Relaxed structures from a DFT study of Al(dmap) adsorbed on Al-terminated θ-CuAl2(001) precovered with 10.9 O per nm²

They can include metastable forms and reference structures, such as a clean host or a free molecule. Learned potentials proposed many of the starting structures, and made any amorphous part.

A slab (Al65C5Cu24H12NO17), relaxed in rev-vdW-DF2 with the first 48 atoms held:
124
Lattice="12.0884 0 0 0 12.0884 0 0 0 25" pbc="T T F"
Al 3.979 0.957 6
Al 10.023 0.957 6
Al 0.957 2.065 6
Al 7.001 2.065 6
Al 5.088 3.979 6
Al 11.132 3.979 6
Al 2.065 5.088 6
Al 8.11 5.088 6
Al 3.979 7.001 6
Al 10.023 7.001 6
Al 0.957 8.11 6
Al 7.001 8.11 6
Al 5.088 10.023 6
Al 11.132 10.023 6
Al 2.065 11.132 6
Al 8.11 11.132 6
Cu 0 0 7.218
Cu 6.044 0 7.218
Cu 3.022 3.022 7.218
Cu 9.066 3.022 7.218
Cu 0 6.044 7.218
Cu 6.044 6.044 7.218
Cu 3.022 9.066 7.218
Cu 9.066 9.066 7.218
Al 2.065 0.957 8.435
Al 8.11 0.957 8.435
Al 5.088 2.065 8.435
Al 11.132 2.065 8.435
Al 0.957 3.979 8.435
Al 7.001 3.979 8.435
Al 3.979 5.088 8.435
Al 10.023 5.088 8.435
Al 2.065 7.001 8.435
Al 8.11 7.001 8.435
Al 5.088 8.11 8.435
Al 11.132 8.11 8.435
Al 0.957 10.023 8.435
Al 7.001 10.023 8.435
Al 3.979 11.132 8.435
Al 10.023 11.132 8.435
Cu 0 0 9.653
Cu 6.044 0 9.653
Cu 3.022 3.022 9.653
Cu 9.066 3.022 9.653
Cu 0 6.044 9.653
Cu 6.044 6.044 9.653
Cu 3.022 9.066 9.653
Cu 9.066 9.066 9.653
Al 2.051 11.142 10.74
Al 1.011 2.025 10.825
Al 2.018 5.037 10.82
Al 8.088 5.058 10.755
Al 0.957 8.107 10.757
Al 8.07 11.166 10.815
Al 3.987 1.019 10.882
Al 7.137 2.058 10.891
Al 5.116 3.996 10.883
Al 11.161 4.024 10.921
Al 3.991 7.002 10.893
Al 10.035 7.006 10.916
Al 7.028 8.014 10.881
Al 5.117 10.035 10.858
Al 11.085 10.08 10.923
Al 10.091 1.021 11.007
Cu 6.016 0.125 11.938
Cu 3.026 9.137 12.028
Cu 9.042 9.138 12.031
Cu 9.217 3.111 12.117
Cu 6.006 6.044 12.096
Cu 12.062 6.148 12.138
Cu 12.076 0.009 12.203
Cu 3.178 3.097 12.171
Al 7.677 4.632 13.335
Al 1.631 1.598 13.437
Al 1.582 7.644 13.371
Al 1.68 10.732 13.396
Al 1.589 4.657 13.471
Al 11.173 9.399 13.609
Al 7.025 10.85 13.581
Al 6.978 1.542 13.745
Al 4.577 9.128 13.731
Al 4.454 0.098 13.831
O 7.808 9.231 13.904
Al 10.234 6.243 13.989
O 2.648 0.077 14.14
Al 9.903 0.191 14.087
O 6.804 3.3 14.149
Al 4.361 6.091 14.054
O 8.376 6.112 14.141
O 2.509 6.24 14.121
O 0.821 9.227 14.147
O 0.764 3.114 14.167
Al 4.929 3.248 14.177
Al 7.092 7.44 14.173
O 8.04 0.14 14.333
Al 10.989 3.187 14.268
O 5.326 10.619 14.424
O 5.235 1.492 14.626
O 5.252 7.674 14.556
O 10.355 7.992 14.562
O 10.157 10.544 14.678
O 10.476 1.627 14.866
O 10.708 4.805 14.859
O 4.562 4.687 15.053
Al 9.115 9.113 15.252
O 7.778 7.984 15.895
H 11.664 9.372 16.803
H 8.934 6.586 16.909
H 6.576 5.798 17.002
C 8.12 7.313 17.11
H 11.039 7.747 17.175
N 9.588 9.305 17.25
H 10.259 11.314 17.175
C 10.979 8.807 17.449
H 8.512 11.124 17.488
C 6.923 6.584 17.69
C 9.509 10.717 17.708
H 6.092 7.286 17.855
C 8.615 8.449 18.006
H 7.748 9.077 18.261
H 11.269 8.939 18.505
H 7.186 6.106 18.646
H 9.694 10.774 18.794
H 9.077 8.086 18.939

A slab (Al65C5Cu24H12NO17), relaxed in rev-vdW-DF2 with the first 48 atoms held:
124
Lattice="12.0884 0 0 0 12.0884 0 0 0 25" pbc="T T F"
Al 3.979 0.957 6
Al 10.023 0.957 6
Al 0.957 2.065 6
Al 7.001 2.065 6
Al 5.088 3.979 6
Al 11.132 3.979 6
Al 2.065 5.088 6
Al 8.11 5.088 6
Al 3.979 7.001 6
Al 10.023 7.001 6
Al 0.957 8.11 6
Al 7.001 8.11 6
Al 5.088 10.023 6
Al 11.132 10.023 6
Al 2.065 11.132 6
Al 8.11 11.132 6
Cu 0 0 7.218
Cu 6.044 0 7.218
Cu 3.022 3.022 7.218
Cu 9.066 3.022 7.218
Cu 0 6.044 7.218
Cu 6.044 6.044 7.218
Cu 3.022 9.066 7.218
Cu 9.066 9.066 7.218
Al 2.065 0.957 8.435
Al 8.11 0.957 8.435
Al 5.088 2.065 8.435
Al 11.132 2.065 8.435
Al 0.957 3.979 8.435
Al 7.001 3.979 8.435
Al 3.979 5.088 8.435
Al 10.023 5.088 8.435
Al 2.065 7.001 8.435
Al 8.11 7.001 8.435
Al 5.088 8.11 8.435
Al 11.132 8.11 8.435
Al 0.957 10.023 8.435
Al 7.001 10.023 8.435
Al 3.979 11.132 8.435
Al 10.023 11.132 8.435
Cu 0 0 9.653
Cu 6.044 0 9.653
Cu 3.022 3.022 9.653
Cu 9.066 3.022 9.653
Cu 0 6.044 9.653
Cu 6.044 6.044 9.653
Cu 3.022 9.066 9.653
Cu 9.066 9.066 9.653
Al 7.043 2.114 10.711
Al 2.033 5.081 10.776
Al 8.115 5.077 10.767
Al 0.991 8.075 10.773
Al 2.04 11.132 10.752
Al 8.064 11.182 10.814
Al 3.977 1.024 10.886
Al 5.11 4.039 10.894
Al 11.21 3.961 10.921
Al 4.033 7.012 10.908
Al 10.072 7.008 10.949
Al 7.048 8.02 10.886
Al 11.095 9.986 10.858
Al 5.137 10.073 10.873
Al 10.108 1.021 10.994
Al 1.111 1.91 11.065
Cu 6.024 0.244 12.007
Cu 3.085 9.139 12.03
Cu 9.043 9.147 12.039
Cu 9.152 3.088 12.073
Cu 3.14 3.188 12.065
Cu 6.078 6.041 12.089
Cu 0.021 6.083 12.151
Cu 11.968 11.912 12.175
Al 7.625 1.656 13.351
Al 7.599 4.519 13.373
Al 1.648 7.632 13.353
Al 1.647 10.675 13.379
Al 1.725 4.698 13.484
Al 11.21 9.278 13.589
Al 7.144 10.937 13.607
Al 4.683 9.211 13.716
Al 4.478 0.141 13.902
Al 2.343 1.808 13.886
O 7.874 9.264 13.926
Al 10.248 6.098 13.972
Al 4.449 6.173 14.006
Al 10.203 0.07 14.096
O 6.713 3.057 14.135
Al 4.907 3.297 14.104
O 2.601 6.272 14.125
Al 7.166 7.414 14.126
O 0.853 9.143 14.149
O 2.625 12.018 14.127
O 8.321 0.154 14.211
O 8.389 5.975 14.168
O 1.107 3.135 14.433
Al 11.357 3.079 14.499
O 5.336 7.735 14.518
O 10.37 7.866 14.523
O 5.419 10.707 14.471
O 4.107 1.785 14.659
O 10.281 10.422 14.739
O 10.784 1.508 14.911
O 10.803 4.676 14.85
O 4.71 4.77 14.982
Al 9.189 9.031 15.259
O 7.828 7.915 15.864
H 8.928 6.446 16.837
H 11.753 9.12 16.803
H 6.54 5.743 16.904
C 8.142 7.195 17.058
H 11.062 7.511 17.121
N 9.68 9.126 17.265
H 10.433 11.104 17.252
C 11.05 8.562 17.434
C 6.918 6.493 17.615
H 8.684 10.976 17.586
H 6.113 7.219 17.803
C 9.667 10.521 17.777
C 8.676 8.284 17.993
H 7.831 8.935 18.265
H 11.353 8.641 18.492
H 7.164 5.977 18.556
H 9.12 7.874 18.915
H 9.868 10.531 18.861

A slab (Al64Cu24O16), relaxed in rev-vdW-DF2 with the first 48 atoms held:
104
Lattice="12.0884 0 0 0 12.0884 0 0 0 25" pbc="T T F"
Al 3.979 0.957 6
Al 10.023 0.957 6
Al 0.957 2.065 6
Al 7.001 2.065 6
Al 5.088 3.979 6
Al 11.132 3.979 6
Al 2.065 5.088 6
Al 8.11 5.088 6
Al 3.979 7.001 6
Al 10.023 7.001 6
Al 0.957 8.11 6
Al 7.001 8.11 6
Al 5.088 10.023 6
Al 11.132 10.023 6
Al 2.065 11.132 6
Al 8.11 11.132 6
Cu 0 0 7.218
Cu 6.044 0 7.218
Cu 3.022 3.022 7.218
Cu 9.066 3.022 7.218
Cu 0 6.044 7.218
Cu 6.044 6.044 7.218
Cu 3.022 9.066 7.218
Cu 9.066 9.066 7.218
Al 2.065 0.957 8.435
Al 8.11 0.957 8.435
Al 5.088 2.065 8.435
Al 11.132 2.065 8.435
Al 0.957 3.979 8.435
Al 7.001 3.979 8.435
Al 3.979 5.088 8.435
Al 10.023 5.088 8.435
Al 2.065 7.001 8.435
Al 8.11 7.001 8.435
Al 5.088 8.11 8.435
Al 11.132 8.11 8.435
Al 0.957 10.023 8.435
Al 7.001 10.023 8.435
Al 3.979 11.132 8.435
Al 10.023 11.132 8.435
Cu 0 0 9.653
Cu 6.044 0 9.653
Cu 3.022 3.022 9.653
Cu 9.066 3.022 9.653
Cu 0 6.044 9.653
Cu 6.044 6.044 9.653
Cu 3.022 9.066 9.653
Cu 9.066 9.066 9.653
Al 7.057 2.084 10.735
Al 2.032 5.071 10.785
Al 8.139 5.096 10.774
Al 7.005 8.025 10.815
Al 0.964 8.102 10.813
Al 2.037 11.134 10.778
Al 8.083 11.187 10.816
Al 4.018 1.016 10.917
Al 5.119 4 10.861
Al 11.192 3.986 10.914
Al 4.02 7.012 10.9
Al 5.116 10.08 10.878
Al 11.054 10.061 10.931
Al 10.129 1.062 11.02
Al 10.128 7.071 11.015
Al 1.115 1.919 11.063
Cu 6.077 0.173 12.037
Cu 6.066 5.987 12.04
Cu 9.117 3.119 12.066
Cu 3.148 3.168 12.06
Cu 3.074 9.138 12.058
Cu 8.946 9.12 12.079
Cu 0.056 6.057 12.179
Cu 12.018 11.997 12.159
Al 7.672 1.622 13.374
Al 7.601 4.553 13.425
Al 1.634 7.642 13.41
Al 1.579 10.674 13.427
Al 1.802 4.712 13.514
Al 7.186 7.454 13.726
Al 4.719 9.197 13.746
Al 7.21 10.866 13.743
O 7.771 9.161 13.809
Al 4.495 0.101 13.928
Al 2.378 1.785 13.904
Al 4.501 6.168 14.024
O 6.748 3.04 14.134
Al 4.946 3.255 14.115
O 2.656 6.296 14.124
O 2.638 11.996 14.126
O 8.385 0.125 14.225
O 8.333 6.08 14.237
Al 10.26 0.063 14.28
Al 10.192 6.1 14.276
O 0.919 9.137 14.309
O 1.197 3.156 14.486
O 5.44 7.708 14.463
O 5.433 10.691 14.509
Al 11.48 3.084 14.637
O 4.136 1.754 14.655
Al 11.269 9.137 14.724
O 10.838 1.552 14.927
O 10.749 4.589 14.891
O 4.703 4.732 14.949
O 10.643 7.6 14.975
O 10.616 10.649 15.045
